Relaxed structures: P4/mmm CoPt(101) on Pnma GeS(100)

4 cells of CoPt(101) on 3 of GeS(100), with [10-1] along [001]; the film is strained by +1.1% and −3.6% in the plane and +1.4% along its normal. The learned potential PET-MAD placed the film on the substrate, for up to three pairs of terminations. DFT then relaxed up to 6 Å on each side of the interface, with the rest of the substrate held and the rest of the film rigid, and the same atoms of each slab alone.

The interface (24 Co, 30 Ge, 24 Pt and 30 S atoms), relaxed in r2SCAN+rVV10:
108
Lattice="0 4.4093 0 -10.8062 0 0 0 0 50.4" pbc="T T F"
Ge -8.105 2.646 6.706
Ge -4.503 2.646 6.706
Ge -0.901 2.646 6.706
S -9.903 4.247 7.017
S -6.301 4.247 7.017
S -2.699 4.247 7.017
S -8.101 2.056 9.048
S -4.499 2.056 9.048
S -0.897 2.056 9.048
Ge -9.902 0.457 9.349
Ge -6.3 0.457 9.349
Ge -2.698 0.457 9.349
Ge -8.105 3.83 12.071
Ge -4.503 3.83 12.071
Ge -0.9 3.83 12.071
S -9.906 2.235 12.366
S -6.304 2.235 12.366
S -2.702 2.235 12.366
S -8.105 0.03 14.436
S -4.503 0.03 14.436
S -0.9 0.03 14.436
Ge -9.906 1.626 14.732
Ge -6.304 1.626 14.732
Ge -2.702 1.626 14.732
Ge -8.105 2.784 17.33
Ge -4.503 2.784 17.33
Ge -0.9 2.784 17.33
S -9.906 4.379 17.626
S -6.304 4.379 17.626
S -2.702 4.379 17.626
S -8.105 2.174 19.695
S -4.503 2.174 19.695
S -0.9 2.174 19.695
Ge -9.906 0.579 19.991
Ge -6.304 0.579 19.991
Ge -2.702 0.579 19.991
Ge -8.105 3.83 22.59
Ge -4.503 3.83 22.59
Ge -0.9 3.83 22.59
S -9.906 2.235 22.885
S -6.304 2.235 22.885
S -2.702 2.235 22.885
S -8.105 0.03 24.955
S -4.503 0.03 24.955
S -0.9 0.03 24.955
Ge -9.906 1.626 25.25
Ge -6.304 1.626 25.25
Ge -2.702 1.626 25.25
Ge -4.5 2.656 27.756
Ge -8.107 2.629 27.85
Ge -0.891 2.628 27.85
S -6.293 4.214 28.096
S -2.706 4.213 28.096
S -9.903 4.16 28.252
S -4.499 2.015 30.136
S -8.027 1.985 30.207
S -0.972 1.984 30.207
Ge -6.261 0.466 30.452
Ge -2.737 0.465 30.451
Ge -9.903 0.328 30.746
Pt -5.876 4.133 32.712
Pt -3.123 4.133 32.712
Co -7.251 1.928 32.833
Co -4.499 1.922 32.786
Co -1.747 1.928 32.832
Pt -8.571 4.146 32.796
Pt -0.427 4.146 32.796
Co -9.902 1.938 32.892
Co -7.195 0.4 34.936
Co -4.499 0.402 34.867
Co -1.803 0.4 34.935
Pt -5.839 2.612 34.946
Pt -3.159 2.612 34.946
Co -9.902 0.391 34.975
Pt -8.549 2.61 35.024
Pt -0.449 2.61 35.024
Pt -5.839 1.039 37.123
Pt -3.159 1.039 37.123
Pt -8.55 1.036 37.158
Pt -0.449 1.036 37.158
Co -9.902 3.244 37.172
Co -7.186 3.243 37.163
Co -4.499 3.237 37.156
Co -1.812 3.243 37.163
Co -9.902 1.722 39.337
Co -7.201 1.722 39.337
Co -4.499 1.722 39.337
Co -1.798 1.722 39.337
Pt -8.552 3.926 39.337
Pt -5.85 3.926 39.337
Pt -3.148 3.926 39.337
Pt -0.447 3.926 39.337
Co -9.902 0.216 41.535
Co -7.201 0.216 41.535
Co -4.499 0.216 41.535
Co -1.798 0.216 41.535
Pt -8.552 2.421 41.535
Pt -5.85 2.421 41.535
Pt -3.148 2.421 41.535
Pt -0.447 2.421 41.535
Pt -8.552 0.916 43.733
Pt -5.85 0.916 43.733
Pt -3.148 0.916 43.733
Pt -0.447 0.916 43.733
Co -9.902 3.121 43.733
Co -7.201 3.121 43.733
Co -4.499 3.121 43.733
Co -1.798 3.121 43.733

The strained slab of P4/mmm CoPt(101) alone (24 Co and 24 Pt atoms), relaxed in r2SCAN+rVV10:
48
Lattice="0 4.4093 0 -10.8062 0 0 0 0 24" pbc="T T F"
Pt -8.542 4.114 6.508
Pt -5.84 4.114 6.508
Pt -3.138 4.114 6.508
Pt -0.437 4.114 6.508
Co -9.892 1.869 6.567
Co -7.191 1.869 6.567
Co -4.489 1.869 6.567
Co -1.788 1.869 6.567
Co -9.906 0.341 8.681
Co -7.205 0.341 8.681
Co -4.503 0.341 8.681
Co -1.802 0.341 8.681
Pt -8.557 2.553 8.721
Pt -5.855 2.553 8.721
Pt -3.154 2.553 8.721
Pt -0.452 2.553 8.721
Pt -8.554 1.058 10.903
Pt -5.852 1.058 10.903
Pt -3.151 1.058 10.903
Pt -0.449 1.058 10.903
Co -9.906 3.262 10.893
Co -7.205 3.262 10.893
Co -4.503 3.262 10.893
Co -1.802 3.262 10.893
Co -9.902 1.759 13.099
Co -7.2 1.759 13.099
Co -4.499 1.759 13.099
Co -1.797 1.759 13.099
Pt -8.551 3.964 13.099
Pt -5.85 3.964 13.099
Pt -3.148 3.964 13.099
Pt -0.447 3.964 13.099
Co -9.902 0.254 15.297
Co -7.2 0.254 15.297
Co -4.499 0.254 15.297
Co -1.797 0.254 15.297
Pt -8.551 2.459 15.297
Pt -5.85 2.459 15.297
Pt -3.148 2.459 15.297
Pt -0.447 2.459 15.297
Pt -8.551 0.953 17.495
Pt -5.85 0.953 17.495
Pt -3.148 0.953 17.495
Pt -0.447 0.953 17.495
Co -9.902 3.158 17.495
Co -7.2 3.158 17.495
Co -4.499 3.158 17.495
Co -1.797 3.158 17.495
